Relaxed structures from a DFT study of Pt on Rh's site at the 1/2⟨110⟩ 60° dislocation in Rh (Fm-3m)

They can include metastable forms and reference structures, such as a clean host or a free molecule. Learned potentials proposed many of the starting structures, and made any amorphous part.

The defect in the dipole's cell (PtRh629), relaxed in PBEsol with the first 417 atoms held:
630
Lattice="40.6923 0 -0.6684 1.2043 26.2167 0.6924 0 0 8.0214" pbc="T T T"
Rh 19.523 1.009 -0.283
Rh 39.639 9.877 -0.299
Rh 29.058 0.848 -0.168
Rh 24.29 0.858 -0.246
Rh 25.884 3.016 -0.175
Rh 21.156 3.115 -0.21
Rh 22.783 5.244 -0.15
Rh 38.204 7.618 -0.202
Rh 35.098 9.699 -0.171
Rh 36.579 11.949 -0.233
Rh 33.828 0.95 -0.06
Rh 30.61 3.037 -0.112
Rh 35.337 3.162 -0.056
Rh 27.461 5.187 -0.125
Rh 32.133 5.243 -0.098
Rh 36.815 5.379 -0.078
Rh 33.62 7.463 -0.122
Rh 38.6 1.124 0.007
Rh 40.088 3.338 0.003
Rh 2.021 7.829 0.24
Rh 33.509 24.956 0.602
Rh 0.868 5.543 0.703
Rh 35.343 20.712 0.672
Rh 36.815 22.917 0.705
Rh 38.303 25.131 0.701
Rh 2.701 1.299 0.774
Rh 40.088 20.876 0.786
Rh 41.566 23.092 0.764
Rh 7.524 1.367 0.937
Rh 4.237 3.482 0.891
Rh 40.325 14.306 0.942
Rh 38.699 18.637 0.91
Rh 17.13 1.117 1.041
Rh 12.33 1.321 1.006
Rh 9.119 3.534 1.036
Rh 40.47 7.722 1.049
Rh 38.845 12.043 1.031
Rh 37.264 16.377 1.008
Rh 26.672 0.838 1.121
Rh 21.91 0.917 1.071
Rh 23.523 3.05 1.142
Rh 18.78 3.206 1.115
Rh 13.991 3.427 1.091
Rh 5.761 5.64 1.101
Rh 37.373 9.78 1.11
Rh 35.793 14.118 1.095
Rh 31.446 0.884 1.229
Rh 28.246 3.013 1.191
Rh 25.124 5.201 1.198
Rh 29.797 5.202 1.227
Rh 20.435 5.313 1.179
Rh 34.471 5.305 1.249
Rh 15.682 5.508 1.171
Rh 10.679 5.668 1.161
Rh 31.317 7.41 1.23
Rh 35.918 7.533 1.186
Rh 13.092 7.872 1.235
Rh 32.817 9.634 1.207
Rh 34.31 11.87 1.167
Rh 36.211 1.033 1.312
Rh 32.972 3.09 1.255
Rh 37.709 3.246 1.306
Rh 39.172 5.462 1.281
Rh 8.712 7.89 1.279
Rh 14.644 9.988 1.295
Rh 10.167 10.113 1.344
Rh 4.257 7.856 1.431
Rh 5.706 10.07 1.444
Rh 7.198 12.293 1.428
Rh 11.697 12.292 1.371
Rh 8.709 14.504 1.432
Rh 2.382 25.305 1.436
Rh 2.685 12.212 1.54
Rh 4.172 14.444 1.496
Rh 1.112 16.556 1.548
Rh 5.676 16.668 1.478
Rh 10.244 16.691 1.451
Rh 2.59 18.792 1.498
Rh 7.199 18.879 1.478
Rh 11.812 18.861 1.483
Rh 4.077 21.012 1.474
Rh 13.427 21.012 1.526
Rh 8.749 21.069 1.501
Rh 5.6 23.218 1.488
Rh 7.151 25.407 1.544
Rh 1.209 9.975 1.613
Rh 15.054 23.141 1.586
Rh 10.326 23.24 1.551
Rh 11.919 25.398 1.622
Rh 16.687 25.248 1.658
Rh 31.1 24.913 1.846
Rh 34.413 22.821 1.972
Rh 35.906 25.035 1.999
Rh 0.304 1.219 2.051
Rh 1.797 3.434 2.077
Rh 37.731 20.793 2.1
Rh 39.194 23.009 2.075
Rh 40.692 25.222 2.07
Rh 5.11 1.342 2.204
Rh 40.986 18.722 2.196
Rh 9.931 1.367 2.315
Rh 6.673 3.512 2.323
Rh 3.327 5.594 2.303
Rh 41.111 12.137 2.288
Rh 39.531 16.474 2.272
Rh 36.434 18.532 2.334
Rh 24.29 0.858 2.428
Rh 19.523 1.009 2.391
Rh 14.732 1.227 2.363
Rh 16.392 3.313 2.441
Rh 11.568 3.517 2.406
Rh 39.639 9.877 2.374
Rh 36.579 11.949 2.441
Rh 38.059 14.212 2.351
Rh 35.003 16.28 2.438
Rh 29.058 0.848 2.506
Rh 25.884 3.016 2.499
Rh 21.156 3.115 2.464
Rh 22.783 5.244 2.524
Rh 27.461 5.187 2.549
Rh 18.073 5.403 2.511
Rh 13.223 5.612 2.504
Rh 8.193 5.663 2.482
Rh 38.204 7.618 2.472
Rh 35.098 9.699 2.502
Rh 33.828 0.95 2.613
Rh 30.61 3.037 2.562
Rh 35.337 3.162 2.617
Rh 32.133 5.243 2.576
Rh 36.815 5.379 2.596
Rh 33.62 7.463 2.552
Rh 15.296 7.746 2.563
Rh 10.905 7.923 2.589
Rh 38.6 1.124 2.681
Rh 40.088 3.338 2.677
Rh 6.492 7.859 2.666
Rh 7.936 10.096 2.723
Rh 12.404 10.082 2.652
Rh 9.446 12.31 2.731
Rh 4.946 12.263 2.812
Rh 6.442 14.485 2.795
Rh 10.978 14.492 2.751
Rh 3.393 16.621 2.843
Rh 7.96 16.694 2.798
Rh 12.528 16.655 2.783
Rh 4.893 18.845 2.82
Rh 9.506 18.885 2.816
Rh 1.739 20.95 2.801
Rh 6.413 21.054 2.822
Rh 3.238 23.165 2.794
Rh 4.764 25.371 2.82
Rh 2.021 7.829 2.913
Rh 3.464 10.04 2.855
Rh 1.901 14.385 2.884
Rh 11.086 21.055 2.852
Rh 7.963 23.243 2.859
Rh 12.687 23.206 2.908
Rh 9.538 25.418 2.928
Rh 14.3 25.339 2.979
Rh 35.343 20.712 3.346
Rh 33.509 24.956 3.276
Rh 2.701 1.299 3.447
Rh 0.868 5.543 3.376
Rh 36.815 22.917 3.379
Rh 41.566 23.092 3.438
Rh 38.303 25.131 3.375
Rh 40.088 20.876 3.459
Rh 7.524 1.367 3.611
Rh 4.237 3.482 3.565
Rh 40.325 14.306 3.616
Rh 38.699 18.637 3.584
Rh 21.91 0.917 3.744
Rh 17.13 1.117 3.714
Rh 12.33 1.321 3.679
Rh 9.119 3.534 3.71
Rh 40.47 7.722 3.722
Rh 38.845 12.043 3.705
Rh 37.264 16.377 3.682
Rh 26.672 0.838 3.795
Rh 23.523 3.05 3.816
Rh 18.78 3.206 3.788
Rh 13.991 3.427 3.765
Rh 15.682 5.508 3.845
Rh 5.761 5.64 3.775
Rh 10.679 5.668 3.835
Rh 37.373 9.78 3.784
Rh 34.31 11.87 3.84
Rh 35.793 14.118 3.769
Rh 31.446 0.884 3.903
Rh 28.247 3.013 3.864
Rh 32.972 3.09 3.929
Rh 25.124 5.201 3.871
Rh 29.797 5.202 3.901
Rh 20.435 5.313 3.852
Rh 34.471 5.305 3.923
Rh 31.317 7.41 3.904
Rh 35.918 7.533 3.86
Rh 13.092 7.872 3.909
Rh 32.817 9.634 3.881
Rh 36.211 1.033 3.985
Rh 37.709 3.246 3.98
Rh 39.172 5.462 3.955
Rh 8.712 7.89 3.953
Rh 14.644 9.988 3.969
Rh 10.167 10.113 4.018
Rh 11.697 12.292 4.044
Rh 4.257 7.856 4.105
Rh 5.706 10.07 4.117
Rh 7.198 12.293 4.102
Rh 8.709 14.504 4.106
Rh 10.244 16.691 4.125
Rh 4.077 21.012 4.148
Rh 2.382 25.305 4.11
Rh 2.685 12.212 4.213
Rh 4.172 14.444 4.17
Rh 1.112 16.556 4.222
Rh 5.676 16.668 4.152
Rh 2.59 18.792 4.172
Rh 7.199 18.879 4.152
Rh 11.812 18.861 4.156
Rh 13.427 21.012 4.2
Rh 8.749 21.069 4.175
Rh 5.6 23.218 4.161
Rh 10.326 23.24 4.225
Rh 7.151 25.407 4.217
Rh 1.209 9.975 4.286
Rh 15.054 23.141 4.26
Rh 16.687 25.248 4.332
Rh 11.919 25.398 4.295
Rh 31.1 24.913 4.519
Rh 34.413 22.821 4.646
Rh 0.304 1.219 4.725
Rh 39.194 23.009 4.749
Rh 35.906 25.035 4.672
Rh 40.692 25.222 4.744
Rh 1.797 3.434 4.751
Rh 37.731 20.793 4.774
Rh 5.11 1.342 4.877
Rh 39.531 16.474 4.946
Rh 40.986 18.722 4.87
Rh 14.732 1.227 5.036
Rh 9.931 1.367 4.989
Rh 6.672 3.512 4.996
Rh 3.327 5.594 4.977
Rh 39.639 9.877 5.048
Rh 41.111 12.137 4.962
Rh 38.059 14.212 5.025
Rh 36.434 18.532 5.008
Rh 24.29 0.858 5.102
Rh 19.523 1.009 5.065
Rh 21.156 3.115 5.138
Rh 16.392 3.313 5.115
Rh 11.568 3.517 5.079
Rh 38.204 7.618 5.146
Rh 36.579 11.949 5.114
Rh 35.003 16.28 5.112
Rh 29.058 0.848 5.18
Rh 25.884 3.016 5.173
Rh 30.61 3.037 5.236
Rh 22.783 5.244 5.198
Rh 27.461 5.187 5.223
Rh 32.133 5.243 5.25
Rh 18.073 5.403 5.184
Rh 13.223 5.612 5.177
Rh 8.193 5.663 5.156
Rh 33.62 7.463 5.226
Rh 15.296 7.746 5.237
Rh 35.098 9.699 5.176
Rh 33.828 0.95 5.287
Rh 35.337 3.162 5.291
Rh 40.088 3.338 5.35
Rh 36.815 5.379 5.27
Rh 6.492 7.859 5.34
Rh 10.905 7.923 5.263
Rh 12.404 10.082 5.325
Rh 38.6 1.124 5.354
Rh 7.936 10.096 5.397
Rh 9.446 12.31 5.404
Rh 10.978 14.492 5.425
Rh 3.464 10.04 5.529
Rh 4.946 12.263 5.486
Rh 6.442 14.485 5.469
Rh 3.393 16.621 5.517
Rh 7.96 16.694 5.472
Rh 12.528 16.655 5.456
Rh 4.893 18.845 5.494
Rh 9.506 18.885 5.49
Rh 1.739 20.95 5.475
Rh 6.413 21.054 5.496
Rh 11.086 21.055 5.526
Rh 3.238 23.165 5.468
Rh 7.963 23.243 5.533
Rh 4.764 25.371 5.494
Rh 2.021 7.829 5.587
Rh 1.901 14.385 5.557
Rh 12.687 23.206 5.582
Rh 9.538 25.418 5.602
Rh 14.3 25.339 5.653
Rh 33.509 24.956 5.95
Rh 0.868 5.543 6.05
Rh 35.343 20.712 6.02
Rh 38.303 25.131 6.049
Rh 2.701 1.299 6.121
Rh 40.088 20.876 6.133
Rh 36.815 22.917 6.052
Rh 41.566 23.092 6.112
Rh 4.237 3.482 6.239
Rh 7.524 1.367 6.284
Rh 40.325 14.306 6.29
Rh 38.699 18.637 6.258
Rh 21.91 0.917 6.418
Rh 17.13 1.117 6.388
Rh 12.33 1.321 6.353
Rh 13.991 3.427 6.438
Rh 9.119 3.534 6.383
Rh 5.761 5.64 6.449
Rh 40.47 7.722 6.396
Rh 38.845 12.043 6.378
Rh 35.793 14.118 6.442
Rh 37.264 16.377 6.356
Rh 26.672 0.838 6.469
Rh 23.523 3.05 6.489
Rh 28.247 3.013 6.538
Rh 18.78 3.206 6.462
Rh 25.124 5.201 6.545
Rh 20.435 5.313 6.526
Rh 15.682 5.508 6.518
Rh 10.679 5.668 6.509
Rh 35.918 7.533 6.533
Rh 37.373 9.78 6.457
Rh 34.31 11.87 6.514
Rh 31.446 0.884 6.576
Rh 32.972 3.09 6.603
Rh 29.797 5.202 6.575
Rh 34.471 5.305 6.596
Rh 39.172 5.462 6.629
Rh 31.317 7.41 6.577
Rh 8.712 7.89 6.627
Rh 13.092 7.872 6.583
Rh 32.817 9.634 6.554
Rh 14.644 9.988 6.643
Rh 36.211 1.033 6.659
Rh 37.709 3.246 6.654
Rh 10.167 10.113 6.691
Rh 11.697 12.292 6.718
Rh 4.257 7.856 6.778
Rh 5.706 10.071 6.791
Rh 7.198 12.293 6.775
Rh 4.172 14.444 6.843
Rh 8.709 14.504 6.78
Rh 5.676 16.668 6.826
Rh 10.244 16.691 6.799
Rh 2.59 18.792 6.846
Rh 7.199 18.879 6.826
Rh 11.812 18.861 6.83
Rh 4.077 21.012 6.821
Rh 8.749 21.069 6.848
Rh 5.6 23.218 6.835
Rh 2.382 25.305 6.784
Rh 2.685 12.212 6.887
Rh 1.112 16.556 6.895
Rh 13.427 21.012 6.874
Rh 15.054 23.141 6.934
Rh 10.326 23.24 6.898
Rh 7.151 25.407 6.891
Rh 1.209 9.975 6.96
Rh 16.687 25.248 7.006
Rh 11.919 25.398 6.969
Rh 31.1 24.913 7.193
Rh 34.413 22.821 7.319
Rh 35.906 25.035 7.346
Rh 0.304 1.219 7.398
Rh 1.797 3.434 7.424
Rh 37.731 20.793 7.447
Rh 39.194 23.009 7.422
Rh 40.692 25.222 7.417
Rh 40.986 18.722 7.544
Rh 5.11 1.342 7.551
Rh 41.111 12.137 7.635
Rh 39.531 16.474 7.62
Rh 14.732 1.227 7.71
Rh 9.931 1.367 7.662
Rh 6.672 3.512 7.67
Rh 3.327 5.594 7.651
Rh 38.059 14.212 7.698
Rh 36.434 18.532 7.681
Rh 16.392 3.313 7.788
Rh 11.568 3.517 7.753
Rh 8.193 5.663 7.829
Rh 35.003 16.28 7.785
Rh 18.073 5.403 7.858
Rh 13.223 5.612 7.851
Rh 15.296 7.746 7.911
Rh 10.905 7.924 7.936
Rh 6.492 7.859 8.014
Rh 12.404 10.082 7.999
Rh 7.936 10.096 8.07
Rh 9.446 12.31 8.078
Rh 6.442 14.485 8.143
Rh 10.978 14.492 8.1
Rh 7.96 16.694 8.146
Rh 12.528 16.655 8.131
Rh 1.739 20.95 8.149
Rh 3.238 23.165 8.142
Rh 3.464 10.04 8.202
Rh 4.946 12.263 8.16
Rh 1.901 14.385 8.232
Rh 3.393 16.621 8.191
Rh 4.893 18.845 8.168
Rh 9.506 18.885 8.164
Rh 6.413 21.054 8.171
Rh 11.086 21.055 8.2
Rh 7.963 23.243 8.207
Rh 4.764 25.371 8.168
Rh 12.687 23.206 8.256
Rh 14.3 25.339 8.327
Rh 9.538 25.418 8.276
Rh 33.528 14.042 -0.163
Rh 24.399 7.394 -0.107
Rh 29.012 7.376 -0.102
Rh 19.806 7.524 -0.113
Rh 25.968 9.562 -0.075
Rh 30.535 9.586 -0.102
Rh 21.406 9.665 -0.067
Rh 27.505 11.749 -0.057
Rh 32.04 11.81 -0.12
Rh 29.018 13.96 -0.051
Rh 22.965 11.807 -0.026
Rh 24.52 13.947 0.012
Rh 26.061 16.142 0.042
Rh 21.557 16.273 0.094
Rh 27.507 18.363 0.101
Rh 23.123 18.404 0.153
Rh 25.528 20.593 0.22
Rh 30.449 20.614 0.275
Rh 27.092 22.722 0.342
Rh 22.217 22.833 0.287
Rh 23.879 24.936 0.371
Rh 28.686 24.889 0.439
Rh 31.973 22.773 0.484
Rh 34.192 18.426 1.138
Rh 22.097 7.447 1.226
Rh 26.705 7.37 1.233
Rh 17.535 7.624 1.223
Rh 31.269 13.991 1.238
Rh 32.749 16.214 1.196
Rh 23.684 9.598 1.267
Rh 28.252 9.559 1.252
Rh 19.14 9.757 1.275
Rh 25.236 11.761 1.297
Rh 29.771 11.769 1.254
Rh 20.701 11.896 1.319
Rh 16.198 12.118 1.341
Rh 26.77 13.942 1.32
Rh 28.281 16.157 1.328
Rh 22.264 14.032 1.359
Rh 17.766 14.254 1.383
Rh 13.248 14.443 1.403
Rh 23.809 16.177 1.417
Rh 19.325 16.389 1.432
Rh 14.805 16.589 1.442
Rh 29.724 18.395 1.386
Rh 25.314 18.334 1.465
Rh 20.915 18.514 1.49
Rh 16.405 18.732 1.49
Rh 22.981 20.649 1.548
Rh 18.136 20.854 1.54
Rh 28.016 20.592 1.57
Rh 24.64 22.74 1.646
Rh 19.817 22.945 1.61
Rh 32.883 20.661 1.744
Rh 29.537 22.743 1.728
Rh 26.279 24.888 1.736
Rh 21.477 25.032 1.687
Rh 33.528 14.042 2.511
Rh 24.399 7.394 2.567
Rh 29.012 7.376 2.572
Rh 19.806 7.525 2.561
Rh 25.967 9.564 2.598
Rh 30.535 9.586 2.572
Rh 21.406 9.666 2.607
Rh 16.886 9.868 2.619
Rh 27.505 11.748 2.617
Rh 22.965 11.811 2.646
Rh 32.04 11.81 2.554
Rh 29.018 13.96 2.623
Rh 30.509 16.183 2.608
Rh 31.957 18.399 2.621
Rh 18.447 12.002 2.666
Rh 13.95 12.223 2.691
Rh 24.518 13.96 2.678
Rh 20.015 14.138 2.708
Rh 15.511 14.36 2.73
Rh 26.053 16.14 2.707
Rh 21.566 16.271 2.758
Rh 17.072 16.499 2.776
Rh 23.124 18.392 2.819
Rh 27.506 18.364 2.774
Rh 18.675 18.634 2.828
Rh 14.114 18.808 2.824
Rh 25.526 20.589 2.892
Rh 30.449 20.614 2.949
Rh 20.525 20.752 2.881
Rh 15.775 20.943 2.872
Rh 17.429 23.051 2.936
Rh 27.091 22.72 3.016
Rh 22.217 22.833 2.96
Rh 23.879 24.936 3.045
Rh 19.079 25.14 3.01
Rh 28.685 24.888 3.113
Rh 31.973 22.773 3.157
Rh 34.192 18.426 3.812
Rh 22.097 7.447 3.9
Rh 26.705 7.369 3.908
Rh 17.535 7.624 3.897
Rh 23.684 9.598 3.94
Rh 28.252 9.559 3.925
Rh 19.139 9.757 3.948
Rh 29.771 11.769 3.928
Rh 31.268 13.991 3.912
Rh 32.75 16.214 3.87
Rh 25.235 11.761 3.972
Rh 20.701 11.895 3.993
Rh 16.198 12.118 4.014
Rh 26.771 13.941 3.992
Rh 22.264 14.031 4.032
Rh 28.281 16.157 4.003
Rh 17.766 14.255 4.057
Rh 13.247 14.443 4.077
Rh 23.812 16.172 4.057
Rh 19.325 16.389 4.106
Rh 14.805 16.589 4.117
Rh 25.313 18.332 4.139
Rh 29.723 18.395 4.06
Rh 20.916 18.514 4.162
Rh 16.405 18.732 4.164
Rh 28.017 20.591 4.244
Rh 22.982 20.651 4.223
Rh 18.136 20.854 4.215
Rh 24.64 22.741 4.319
Rh 19.817 22.945 4.284
Rh 32.883 20.661 4.418
Rh 29.537 22.743 4.401
Rh 26.279 24.889 4.409
Rh 21.477 25.032 4.362
Rh 24.399 7.394 5.24
Rh 29.012 7.376 5.245
Rh 19.806 7.524 5.234
Rh 30.535 9.586 5.245
Rh 32.04 11.81 5.228
Rh 33.528 14.042 5.185
Rh 25.968 9.562 5.272
Rh 21.406 9.665 5.281
Rh 16.886 9.868 5.293
Rh 27.504 11.749 5.291
Rh 22.965 11.807 5.319
Rh 18.447 12.002 5.34
Rh 24.521 13.947 5.343
Rh 29.017 13.96 5.297
Rh 30.51 16.183 5.281
Rh 31.957 18.399 5.295
Rh 13.949 12.223 5.364
Rh 20.014 14.138 5.381
Rh 15.511 14.36 5.404
Rh 26.061 16.139 5.372
Rh 21.557 16.271 5.421
Rh 17.072 16.499 5.449
Rh 27.506 18.363 5.447
Rh 23.124 18.405 5.486
Rh 18.676 18.634 5.502
Rh 14.114 18.808 5.498
Rh 15.774 20.943 5.546
Rh 25.53 20.594 5.564
Rh 30.449 20.614 5.623
Rh 20.525 20.751 5.555
Rh 22.217 22.834 5.634
Rh 17.429 23.051 5.61
Rh 27.092 22.722 5.689
Rh 23.879 24.936 5.719
Rh 19.079 25.141 5.683
Rh 31.972 22.773 5.831
Rh 28.686 24.889 5.787
Rh 32.749 16.214 6.544
Rh 34.191 18.426 6.486
Rh 22.097 7.447 6.574
Rh 26.705 7.37 6.581
Rh 17.535 7.623 6.571
Rh 23.684 9.597 6.614
Rh 28.252 9.56 6.599
Rh 19.14 9.757 6.622
Rh 25.236 11.758 6.646
Rh 29.771 11.769 6.602
Rh 31.268 13.991 6.586
Rh 20.702 11.896 6.667
Rh 16.198 12.118 6.688
Rh 26.769 13.942 6.668
Rh 22.257 14.016 6.705
Rh 17.766 14.255 6.731
Pt 23.808 16.17 6.747
Rh 28.281 16.157 6.677
Rh 29.723 18.396 6.734
Rh 13.247 14.443 6.75
Rh 19.324 16.39 6.78
Rh 14.805 16.589 6.79
Rh 25.314 18.349 6.814
Rh 20.917 18.512 6.836
Rh 16.405 18.732 6.838
Rh 28.016 20.591 6.918
Rh 22.984 20.652 6.896
Rh 18.136 20.854 6.888
Rh 24.642 22.742 6.994
Rh 19.817 22.945 6.958
Rh 21.477 25.031 7.035
Rh 32.883 20.661 7.092
Rh 29.537 22.743 7.075
Rh 26.279 24.889 7.083
Rh 16.887 9.868 7.967
Rh 18.447 12.002 8.014
Rh 13.949 12.223 8.038
Rh 30.51 16.183 7.956
Rh 31.957 18.399 7.969
Rh 20.014 14.139 8.057
Rh 15.511 14.36 8.077
Rh 17.072 16.499 8.123
Rh 18.676 18.634 8.176
Rh 14.114 18.808 8.171
Rh 20.525 20.751 8.229
Rh 15.775 20.943 8.219
Rh 17.429 23.051 8.283
Rh 19.079 25.141 8.357
